Relaxed structures from a DFT study of these cases:
- an O vacancy with 2 Al in place of 2 Hf beside it near the interface of amorphous HfO2 on amorphous In3GaZn2O8
- an O vacancy near the interface of amorphous HfO2 on amorphous In3GaZn2O8

They can include metastable forms and reference structures, such as a clean host or a free molecule. Learned potentials proposed many of the starting structures, and made any amorphous part.

A periodic cell (Al2Ga10Hf38In30O159Zn20), relaxed in r2SCAN:
259
Lattice="11 0 0 0 11 0 0 0 26.6804" pbc="T T T"
O 4.415 5.738 0.321
In 1.763 9.234 0.27
O 5.103 0.005 0.505
Ga 0.865 4.067 0.747
O 3.525 8.258 0.71
In 9.657 1.819 0.947
O 10.535 5.38 0.914
Zn 5.094 1.862 1.096
O 0.448 7.762 1.115
O 7.047 5.286 1.412
Zn 6.928 7.372 1.423
O 8.879 7.335 1.545
O 7.448 9.669 1.473
In 9.633 9.386 1.793
O 0.613 2.593 1.917
O 0.72 10.198 1.901
In 1.914 0.939 1.955
O 1.973 5.049 1.973
In 4.891 9.506 1.953
In 3.685 6.504 2.089
Zn 7.245 0.409 2.314
In 8.913 5.265 2.349
O 3.593 2.148 2.433
Zn 5.95 4.119 2.445
Ga 0.762 6.446 2.414
O 9.26 0.405 2.487
O 6.468 2.274 2.495
O 9.173 3.198 2.77
O 5.413 7.605 2.755
O 3.14 10.398 2.928
Zn 3.045 3.797 3.298
O 2.147 7.342 3.286
O 4.621 5.019 3.455
O 5.783 10.707 3.549
O 10.52 5.944 3.67
In 1.547 9.244 3.717
Zn 4.226 0.839 3.86
O 10.266 9.079 3.893
Zn 7.769 2.448 3.971
In 0.002 3.361 4.003
O 7.895 5.625 4.243
O 0.677 1.274 4.304
In 9.944 0.11 4.541
In 5.759 6.58 4.67
In 9.241 7.375 4.698
O 1.859 3.966 4.779
O 8 0.687 4.936
O 7.277 8.094 4.891
In 6.615 9.937 5.335
O 3.477 1.325 5.512
O 7.035 3.101 5.673
O 9.785 3.668 5.651
O 3.826 6.922 5.699
O 1.823 9.293 5.778
Ga 8.071 4.656 5.865
In 2.576 5.284 6.226
In 1.516 1.155 6.272
O 6.295 5.51 6.372
O 4.725 9.709 6.365
O 10.637 0.034 6.559
O 9.876 7.936 6.587
Ga 3.328 8.47 6.561
Ga 4.242 0.415 6.942
In 7.606 1.434 6.943
Zn 5.471 3.601 6.884
Zn 0.303 9.167 7.022
O 7.445 10.367 7.207
O 5.547 1.593 7.431
O 3.787 4.244 7.504
O 8.787 5.312 7.466
O 0.984 5.541 7.489
In 10.552 3.989 7.686
O 2.701 0.311 7.918
O 0.82 2.265 7.964
Ga 9.092 7.057 7.966
O 9.054 2.317 8.08
Zn 6.303 6.07 8.187
O 2.77 8.106 8.29
In 10.283 0.575 8.611
O 7.473 7.573 8.749
O 6.279 4.083 8.813
O 0.463 9.757 8.912
Zn 1.403 6.725 9.013
In 6.976 9.706 9.094
O 10.348 7.013 9.318
Zn 2.072 1.975 9.419
Zn 5.382 1.38 9.455
In 2.597 9.836 9.538
In 4.235 4.492 9.559
O 4.941 10.447 9.565
O 7.256 1.213 9.734
In 7.987 3.343 9.71
O 9.989 4.243 9.82
O 5.193 6.445 9.82
O 9.012 10.025 9.752
O 3.93 2.483 9.939
O 2.565 5.632 10.284
Ga 10.459 8.791 10.308
O 10.369 1.201 10.577
O 2.24 0.492 10.777
Ga 9.742 5.914 10.834
O 1.215 7.966 10.795
In 6.928 7.106 11.002
O 7.911 5.28 11.115
In 3.667 7.199 11.134
O 6.585 9.139 11.16
In 8.475 0.526 11.29
O 1.587 3.003 11.268
O 9.086 7.667 11.359
O 3.489 9.183 11.487
Ga 5.078 10.17 11.544
In 10.531 3.054 11.618
O 8.413 2.694 11.793
Zn 0.727 0.398 11.956
In 3.481 1.958 11.994
O 5.373 0.933 12.244
O 3.965 4.086 12.216
In 1.915 4.831 12.207
O 10.735 9.7 12.171
O 10.714 5.201 12.277
O 5.324 6.774 12.533
Zn 7.728 4.175 12.707
In 1.19 8.257 12.879
O 8.014 10.683 13.095
O 10.742 1.576 13.202
O 2.619 6.641 13.176
In 9.086 8.731 13.178
Ga 4.851 5.173 13.358
O 2.454 1.076 13.612
O 5.048 9.876 13.612
O 6.399 4.338 13.927
O 10.607 7.363 13.927
Zn 5.727 8.096 13.954
O 1.05 4.125 14.101
O 7.573 7.73 14.063
Hf 6.283 0.391 14.225
Zn 3.234 10.423 14.321
Al 10.955 5.63 14.407
Zn 9.665 0.801 14.676
O 2.123 8.806 14.727
Hf 1.018 2.214 14.769
O 5.226 1.95 15.126
O 9.405 5.123 15.148
O 4.156 5.265 15.078
O 0.375 0.055 15.437
O 7.986 0.497 15.439
Zn 8.079 6.534 15.429
Hf 3.04 6.997 15.376
O 10.238 2.54 15.684
O 4.821 7.962 15.672
O 1.172 6.168 15.776
Hf 5.791 3.916 15.876
O 5.718 10.665 16.09
O 2.427 2.364 16.219
O 3.025 10.71 16.299
O 7.547 2.96 16.403
Al 9.199 3.807 16.388
O 6.674 5.591 16.455
Hf 1.241 9.819 16.643
Hf 4.306 1.14 16.827
O 7.745 7.913 16.991
Hf 5.879 8.878 17.154
Hf 7.859 1.036 17.344
O 4.54 3.425 17.388
O 2.611 7.696 17.353
O 10.828 8.224 17.365
O 0.366 4.274 17.554
O 9.548 10.726 17.665
Hf 0.899 6.471 17.793
Hf 2.161 3.348 17.92
O 8.86 4.786 17.877
O 5.974 1.288 18.235
O 9.267 2.12 18.314
Hf 7.206 5.989 18.348
Hf 9.084 8.824 18.306
O 5.427 7.393 18.471
O 4.559 9.88 18.492
O 7.272 10.047 18.453
O 1.294 10.692 18.491
O 3.394 1.789 18.66
O 2.364 5.202 18.815
O 0.92 2.204 19.094
Hf 10.516 0.606 19.258
Hf 10.179 3.754 19.291
O 6.112 4.717 19.269
Hf 5.275 2.957 19.441
Hf 3.716 8.135 19.374
O 10.777 5.908 19.514
O 8.436 7.222 19.483
O 1.571 7.702 19.732
O 10.076 9.488 19.986
Hf 5.97 10.698 19.997
Hf 2.54 0.656 20.106
O 6.886 2.357 20.461
O 8.704 4.545 20.512
O 4.577 1.028 20.713
O 9.868 2.021 20.72
Hf 1.62 5.777 20.702
O 3.717 6.62 20.733
O 2.772 9.704 20.727
O 5.154 9.056 20.901
O 0.672 0.207 21.02
O 0.519 4.036 21.032
O 4.349 3.693 21.127
Hf 9.383 6.327 21.106
Hf 0.752 9.077 21.18
O 7.414 10.617 21.339
O 2.355 1.946 21.706
Hf 7.639 3.435 21.895
O 0.184 6.983 21.893
Hf 0.361 2.18 22.077
O 8.119 7.583 22.082
Hf 4.495 5.474 22.241
O 6.507 5.149 22.346
Hf 4.218 2.138 22.641
O 2.341 5.614 22.58
Hf 3.973 9.118 22.581
Hf 8.273 9.5 22.645
O 2.03 8.562 22.818
O 10.289 9.392 22.787
O 8.951 5.293 22.983
O 4.238 0.024 23.1
O 6.281 2.346 23.18
O 8.986 2.586 23.258
O 4.899 7.356 23.274
O 4.12 4.028 23.635
O 0.645 0.679 23.719
O 0.499 3.266 23.819
Hf 7.335 6.548 23.762
Hf 1.416 6.872 23.836
O 8.666 10.897 24.23
O 7.34 8.616 24.251
Hf 9.77 4.217 24.541
Hf 7.585 1.694 24.631
O 3.262 1.824 24.551
Hf 10.56 10.247 24.682
O 3.819 9.183 24.838
O 6.18 0.185 24.904
O 0.006 5.9 24.911
O 5.833 5.777 24.981
O 2.872 6.303 25.062
O 0.636 8.499 25.238
Hf 4.173 0.108 25.251
Hf 1.217 1.893 25.258
O 8.505 6.195 25.416
O 8.079 3.495 25.452
Hf 3.897 4.308 25.601
Hf 4.568 7.371 25.572
Hf 7.334 9.893 26.065
O 10.893 0.561 26.197
O 10.636 3.115 26.195
O 9.335 9.139 26.21
O 2.212 3.497 26.292
Zn 6.795 4.646 26.297
Hf 10.079 7.105 26.349
O 5.321 3.143 26.371
O 2.429 0.29 26.503
O 7.988 0.952 26.603
O 6.103 8.285 26.554

A periodic cell (Al2Ga10Hf38In30O159Zn20), relaxed in r2SCAN:
259
Lattice="11 0 0 0 11 0 0 0 26.6804" pbc="T T T"
O 4.408 5.709 0.318
In 1.756 9.203 0.267
O 5.077 10.989 0.501
Ga 0.858 4.047 0.736
O 3.525 8.234 0.703
In 9.646 1.803 0.944
O 10.523 5.356 0.91
Zn 5.089 1.847 1.085
O 0.442 7.737 1.104
O 7.038 5.268 1.406
Zn 6.92 7.353 1.414
O 8.871 7.321 1.532
O 7.433 9.651 1.46
In 9.623 9.371 1.789
In 1.901 0.918 1.944
O 0.602 2.573 1.905
O 0.711 10.176 1.891
O 1.963 5.034 1.961
In 4.884 9.493 1.95
In 3.677 6.486 2.085
Zn 7.239 0.401 2.299
O 3.578 2.137 2.406
In 8.903 5.26 2.353
Ga 0.754 6.43 2.409
O 9.246 0.388 2.482
O 6.453 2.266 2.493
Zn 5.94 4.114 2.452
O 5.407 7.593 2.742
O 9.158 3.189 2.755
O 3.131 10.382 2.919
Zn 3.038 3.778 3.286
O 2.139 7.329 3.281
O 4.607 5.013 3.459
O 5.781 10.703 3.534
O 10.507 5.952 3.665
In 1.536 9.232 3.717
Zn 4.227 0.837 3.827
O 10.259 9.079 3.887
Zn 7.754 2.46 3.976
In 10.988 3.35 3.985
O 7.877 5.649 4.233
O 0.655 1.268 4.289
In 9.926 0.103 4.547
In 5.755 6.606 4.665
In 9.239 7.383 4.707
O 1.846 3.959 4.76
O 7.995 0.717 4.944
O 7.279 8.122 4.869
In 6.616 9.961 5.329
O 3.462 1.328 5.467
O 9.769 3.707 5.615
O 7.016 3.145 5.667
O 3.815 6.952 5.685
O 1.812 9.301 5.774
Ga 8.053 4.691 5.86
In 1.516 1.161 6.245
In 2.559 5.311 6.178
O 6.29 5.574 6.383
O 4.72 9.717 6.361
O 10.654 0.028 6.556
O 9.868 7.975 6.589
Ga 3.313 8.487 6.565
Ga 4.244 0.437 6.898
Zn 5.454 3.675 6.893
In 7.578 1.482 6.963
Zn 0.322 9.167 7.063
O 7.417 10.411 7.197
O 5.51 1.655 7.38
O 8.79 5.346 7.45
O 0.967 5.574 7.437
O 3.761 4.32 7.497
In 10.552 4.016 7.64
O 2.713 0.329 7.886
O 0.834 2.301 7.92
O 9.076 2.369 8.028
Ga 9.098 7.083 7.971
Zn 6.235 6.162 8.207
O 2.71 8.137 8.291
In 10.284 0.613 8.572
O 6.233 4.192 8.807
O 7.479 7.594 8.754
Zn 1.391 6.698 9
O 0.481 9.787 8.959
In 6.984 9.686 9.066
O 10.389 7.087 9.3
Zn 5.347 1.463 9.395
Zn 2.054 2.062 9.391
In 2.64 9.905 9.515
O 5.01 10.516 9.539
O 7.223 1.429 9.639
In 7.989 3.492 9.639
In 4.177 4.611 9.559
O 8.982 10.135 9.702
O 9.979 4.323 9.765
O 3.906 2.58 9.894
O 5.114 6.556 9.857
O 2.481 5.648 10.332
Ga 10.476 8.847 10.347
O 10.363 1.327 10.508
O 2.225 0.575 10.719
Ga 9.762 5.996 10.817
O 1.162 7.946 11.032
O 7.903 5.365 11.094
In 6.854 7.138 11.083
In 8.434 0.708 11.155
In 3.453 7.262 11.241
O 6.642 9.187 11.174
O 1.585 3.034 11.362
O 9.126 7.737 11.365
O 3.534 9.271 11.415
Ga 5.119 10.213 11.514
In 10.52 3.152 11.601
Zn 0.652 0.429 11.808
O 8.423 2.805 11.758
In 3.479 2.003 11.921
O 10.635 9.82 12.057
O 5.328 0.977 12.224
O 10.722 5.252 12.213
O 3.87 4.112 12.282
In 1.818 4.866 12.388
O 5.19 6.786 12.555
Zn 7.684 4.268 12.667
O 7.833 10.95 12.941
In 8.811 9.092 13.011
In 0.769 8.147 13.102
O 10.772 1.633 13.19
O 2.47 6.711 13.28
Ga 4.856 5.161 13.356
O 2.615 0.911 13.557
O 5.092 9.875 13.61
O 7.534 7.677 13.815
O 6.337 4.192 13.89
Zn 5.728 8.054 13.995
Hf 6.229 0.467 14.19
O 1.181 3.892 14.271
Zn 3.289 10.195 14.347
O 10.183 8.345 14.422
Hf 1.293 1.891 14.623
Zn 9.567 1.317 14.701
O 1.958 8.796 14.834
O 5.079 1.924 15.146
O 4.167 5.292 15.097
Zn 8.794 7.147 15.217
O 8.01 0.506 15.356
O 9.499 5.422 15.448
Hf 2.976 6.989 15.392
O 0.305 0.346 15.521
Al 0.075 4.579 15.523
O 9.952 3.039 15.587
O 4.763 8.004 15.661
Hf 5.615 3.863 15.857
O 1.227 6.069 15.863
O 5.763 10.677 16.102
O 2.464 2.289 16.232
Al 8.588 4.105 16.317
O 2.928 10.649 16.285
O 6.916 5.287 16.392
O 7.317 2.803 16.45
Hf 1.011 9.883 16.6
Hf 4.25 1.022 16.862
O 7.742 7.894 16.908
Hf 5.881 8.861 17.12
Hf 7.802 0.932 17.302
O 0.443 4.287 17.372
O 2.697 7.57 17.434
O 10.85 8.16 17.398
O 4.455 3.44 17.454
O 9.654 10.585 17.564
Hf 2.199 3.284 17.926
Hf 0.957 6.466 17.867
O 8.789 4.636 18.002
O 5.934 1.222 18.273
O 9.194 1.937 18.328
Hf 7.148 5.967 18.276
Hf 9.08 8.752 18.288
O 5.453 7.342 18.413
O 7.306 10.016 18.434
O 4.567 9.838 18.459
O 1.284 10.64 18.478
O 3.369 1.709 18.674
O 2.344 5.088 18.888
O 0.853 2.181 19.007
Hf 10.497 0.514 19.241
Hf 10.12 3.635 19.236
O 6.113 4.701 19.277
O 8.434 7.12 19.428
Hf 3.708 8.071 19.353
Hf 5.279 2.931 19.45
O 10.774 5.791 19.494
O 1.554 7.622 19.743
O 10.044 9.424 19.981
Hf 5.973 10.675 19.991
Hf 2.538 0.575 20.12
O 6.872 2.324 20.475
O 8.762 4.424 20.571
O 4.568 0.971 20.725
O 9.873 1.933 20.694
Hf 1.592 5.671 20.731
O 3.725 6.574 20.719
O 2.769 9.623 20.7
O 5.158 9.023 20.881
O 0.671 0.134 21.003
O 0.512 3.947 21.04
O 4.337 3.645 21.126
Hf 9.368 6.247 21.083
Hf 0.738 9.006 21.18
O 7.423 10.585 21.321
O 2.34 1.883 21.694
Hf 7.613 3.396 21.918
O 0.157 6.916 21.882
O 8.115 7.534 22.046
Hf 0.339 2.12 22.07
Hf 4.49 5.437 22.237
O 6.497 5.114 22.338
Hf 4.202 2.091 22.64
O 2.338 5.576 22.592
Hf 3.972 9.068 22.563
Hf 8.277 9.45 22.619
O 2.021 8.511 22.799
O 10.291 9.341 22.78
O 8.933 5.263 22.992
O 4.224 10.973 23.092
O 6.26 2.296 23.19
O 8.978 2.54 23.25
O 4.895 7.317 23.263
O 4.111 3.988 23.631
O 0.642 0.633 23.713
O 0.485 3.22 23.811
Hf 7.33 6.517 23.755
Hf 1.406 6.837 23.844
O 7.346 8.577 24.226
O 8.658 10.856 24.213
O 3.252 1.779 24.543
Hf 9.766 4.176 24.532
Hf 7.576 1.65 24.631
Hf 10.551 10.212 24.677
O 3.805 9.139 24.826
O 6.17 0.138 24.9
O 10.994 5.861 24.907
O 5.824 5.743 24.971
O 2.861 6.271 25.063
Hf 4.16 0.063 25.245
O 0.63 8.464 25.228
Hf 1.207 1.857 25.252
O 8.07 3.461 25.437
O 8.489 6.172 25.419
Hf 3.894 4.276 25.596
Hf 4.562 7.337 25.571
Hf 7.335 9.855 26.052
O 10.874 0.535 26.186
O 10.629 3.09 26.189
O 9.331 9.111 26.203
O 2.205 3.465 26.282
Zn 6.797 4.62 26.292
Hf 10.068 7.073 26.347
O 5.322 3.114 26.353
O 2.412 0.253 26.489
O 6.104 8.254 26.531
O 7.98 0.921 26.596

A periodic cell (Al2Ga10Hf38In30O159Zn20, charge -2), relaxed in r2SCAN:
259
Lattice="11 0 0 0 11 0 0 0 26.6804" pbc="T T T"
O 4.397 5.712 0.29
In 1.761 9.263 0.296
O 5.037 10.994 0.481
Ga 0.858 4.057 0.731
O 3.528 8.249 0.678
In 9.634 1.819 0.944
O 10.522 5.367 0.874
Zn 5.016 1.846 1.099
O 0.462 7.745 1.096
O 7.021 5.287 1.391
Zn 6.925 7.391 1.419
O 7.443 9.662 1.438
O 8.88 7.325 1.501
In 9.635 9.37 1.798
O 0.546 2.62 1.909
O 0.721 10.187 1.916
O 1.973 5.033 1.952
In 4.846 9.515 1.964
In 3.695 6.486 2.068
Zn 7.246 0.385 2.328
In 1.77 0.97 2.304
In 8.891 5.267 2.323
Zn 5.956 4.101 2.449
Ga 0.766 6.429 2.398
O 9.257 0.389 2.478
O 3.538 2.14 2.45
O 6.404 2.235 2.496
O 9.113 3.199 2.75
O 5.41 7.608 2.727
O 3.127 10.382 2.995
Zn 3.039 3.809 3.329
O 2.158 7.305 3.279
O 4.618 5.018 3.445
O 5.793 10.678 3.545
O 10.531 5.878 3.649
In 1.553 9.184 3.785
Zn 4.288 0.862 3.853
O 10.272 9.044 3.893
Zn 7.736 2.437 3.961
In 10.947 3.459 4.005
O 7.889 5.622 4.231
O 0.678 1.305 4.269
In 9.947 0.089 4.55
In 5.75 6.583 4.665
In 9.24 7.359 4.721
O 1.844 3.93 4.818
O 7.999 0.689 4.934
O 7.267 8.08 4.91
In 6.627 9.93 5.36
O 3.49 1.343 5.491
O 7.016 3.106 5.666
O 9.764 3.698 5.685
O 3.842 6.916 5.731
O 1.842 9.215 5.844
Ga 8.052 4.667 5.871
In 2.563 5.293 6.231
In 1.525 1.282 6.267
O 6.285 5.504 6.375
O 4.738 9.711 6.416
O 10.688 0.081 6.561
O 9.866 7.973 6.608
Ga 3.361 8.449 6.629
Ga 4.238 0.431 6.924
In 7.613 1.452 6.933
Zn 5.455 3.605 6.87
Zn 0.304 9.197 7.037
O 7.475 10.383 7.23
O 5.547 1.6 7.442
O 3.76 4.216 7.504
O 8.759 5.339 7.491
O 0.975 5.579 7.504
In 10.536 4.029 7.708
O 2.703 0.376 7.921
O 0.815 2.319 7.994
Ga 9.081 7.087 7.979
O 9.045 2.337 8.107
Zn 6.317 6.081 8.182
O 2.836 8.104 8.386
In 10.291 0.596 8.613
O 6.271 4.097 8.821
O 7.462 7.597 8.773
O 0.483 9.771 8.943
Zn 1.396 6.746 9.026
In 6.975 9.737 9.109
O 10.334 7.031 9.337
Zn 5.372 1.401 9.444
Zn 2.083 2.014 9.426
In 4.234 4.509 9.538
In 2.623 9.896 9.527
O 4.919 10.469 9.601
In 7.975 3.353 9.723
O 7.24 1.214 9.765
O 5.192 6.459 9.818
O 9.021 10.034 9.776
O 9.985 4.268 9.856
O 3.936 2.508 9.972
O 2.567 5.633 10.296
Ga 10.466 8.802 10.321
O 10.37 1.216 10.588
O 2.246 0.525 10.792
O 1.193 7.929 10.834
Ga 9.737 5.935 10.859
In 6.92 7.124 10.993
O 7.904 5.298 11.141
In 3.651 7.241 11.079
O 6.573 9.159 11.182
In 8.478 0.535 11.297
O 1.579 3.022 11.291
O 9.076 7.682 11.382
O 3.46 9.209 11.527
In 10.526 3.068 11.627
Ga 5.063 10.188 11.559
O 8.411 2.703 11.817
Zn 0.723 0.408 11.949
In 3.48 1.974 12.013
In 1.919 4.852 12.214
O 10.74 9.714 12.192
O 5.373 0.946 12.282
O 3.947 4.084 12.267
O 10.707 5.227 12.322
O 5.302 6.789 12.526
Zn 7.73 4.191 12.723
In 1.191 8.269 12.896
O 8.023 10.701 13.114
O 10.744 1.583 13.211
O 2.613 6.649 13.214
In 9.082 8.747 13.19
Ga 4.843 5.196 13.365
O 2.453 1.087 13.633
O 5.041 9.885 13.628
O 6.391 4.355 13.937
Zn 5.711 8.101 13.941
O 10.597 7.386 13.955
O 1.05 4.128 14.116
O 7.561 7.765 14.09
Hf 6.283 0.395 14.224
Zn 3.227 10.428 14.321
Al 10.942 5.636 14.378
Zn 9.659 0.801 14.664
Hf 1.015 2.224 14.772
O 2.115 8.817 14.752
O 5.231 1.954 15.137
O 9.392 5.12 15.126
O 4.157 5.266 15.098
O 0.366 0.059 15.446
Zn 8.077 6.538 15.418
Hf 3.034 6.991 15.373
O 7.988 0.501 15.451
O 10.229 2.542 15.688
O 4.817 7.959 15.67
O 1.163 6.172 15.774
Hf 5.782 3.921 15.878
O 5.718 10.662 16.09
O 2.431 2.364 16.221
O 3.023 10.713 16.304
O 7.542 2.963 16.407
Al 9.185 3.81 16.369
O 6.681 5.591 16.453
Hf 1.238 9.819 16.638
Hf 4.311 1.133 16.828
O 7.754 7.908 16.993
Hf 5.886 8.871 17.142
Hf 7.866 1.035 17.349
O 4.534 3.428 17.394
O 2.617 7.69 17.358
O 10.833 8.224 17.365
O 0.387 4.27 17.553
O 9.558 10.724 17.668
Hf 0.905 6.464 17.788
Hf 2.18 3.345 17.921
O 8.878 4.79 17.858
O 5.98 1.284 18.229
O 9.272 2.116 18.318
Hf 7.222 5.986 18.343
Hf 9.092 8.822 18.306
O 7.28 10.046 18.443
O 5.438 7.391 18.463
O 4.569 9.875 18.479
O 1.3 10.685 18.492
O 3.402 1.777 18.657
O 2.378 5.205 18.806
O 0.93 2.197 19.085
Hf 10.526 0.602 19.261
Hf 10.197 3.747 19.281
O 6.119 4.715 19.252
Hf 5.288 2.952 19.439
Hf 3.718 8.13 19.358
O 10.784 5.902 19.502
O 8.451 7.217 19.477
O 1.573 7.698 19.725
O 10.079 9.487 19.986
Hf 5.978 10.689 19.99
Hf 2.551 0.648 20.105
O 6.903 2.36 20.447
O 8.706 4.535 20.48
O 4.593 1.024 20.7
O 9.883 2.016 20.719
Hf 1.629 5.771 20.695
O 3.727 6.621 20.715
O 2.787 9.694 20.708
O 5.172 9.049 20.885
O 0.685 0.195 21.016
O 0.526 4.035 21.016
O 4.348 3.687 21.103
Hf 9.396 6.306 21.103
Hf 0.764 9.069 21.175
O 7.431 10.61 21.32
O 2.364 1.941 21.695
Hf 7.666 3.427 21.892
O 0.194 6.971 21.881
Hf 0.372 2.171 22.091
O 8.139 7.565 22.063
Hf 4.51 5.472 22.225
O 6.52 5.13 22.322
Hf 4.232 2.135 22.633
O 2.354 5.61 22.56
Hf 3.992 9.096 22.573
Hf 8.297 9.487 22.623
O 2.046 8.549 22.797
O 10.311 9.374 22.771
O 8.96 5.258 22.952
O 4.226 0.015 23.066
O 6.295 2.333 23.154
O 9.007 2.564 23.246
O 4.938 7.326 23.235
O 4.139 4.027 23.609
O 0.643 0.675 23.707
Hf 7.34 6.535 23.749
O 0.518 3.259 23.807
Hf 1.423 6.865 23.833
O 7.356 8.604 24.212
O 8.683 10.881 24.198
O 3.299 1.844 24.534
Hf 9.789 4.196 24.536
Hf 7.596 1.669 24.619
Hf 10.574 10.228 24.683
O 3.88 9.146 24.776
O 6.192 0.165 24.88
O 0.019 5.879 24.886
O 5.847 5.757 24.965
O 2.885 6.283 25.024
Hf 4.163 0.085 25.219
O 0.643 8.473 25.221
Hf 1.233 1.84 25.283
O 8.07 3.489 25.418
O 8.526 6.188 25.373
Hf 3.89 4.274 25.579
Hf 4.581 7.348 25.565
Hf 7.345 9.874 26.04
O 10.858 0.541 26.187
O 10.633 3.088 26.165
O 9.338 9.121 26.175
O 2.38 0.209 26.308
O 2.201 3.482 26.272
Zn 6.781 4.612 26.294
Hf 10.092 7.098 26.328
O 5.309 3.12 26.362
O 6.131 8.255 26.5
O 7.986 0.941 26.569
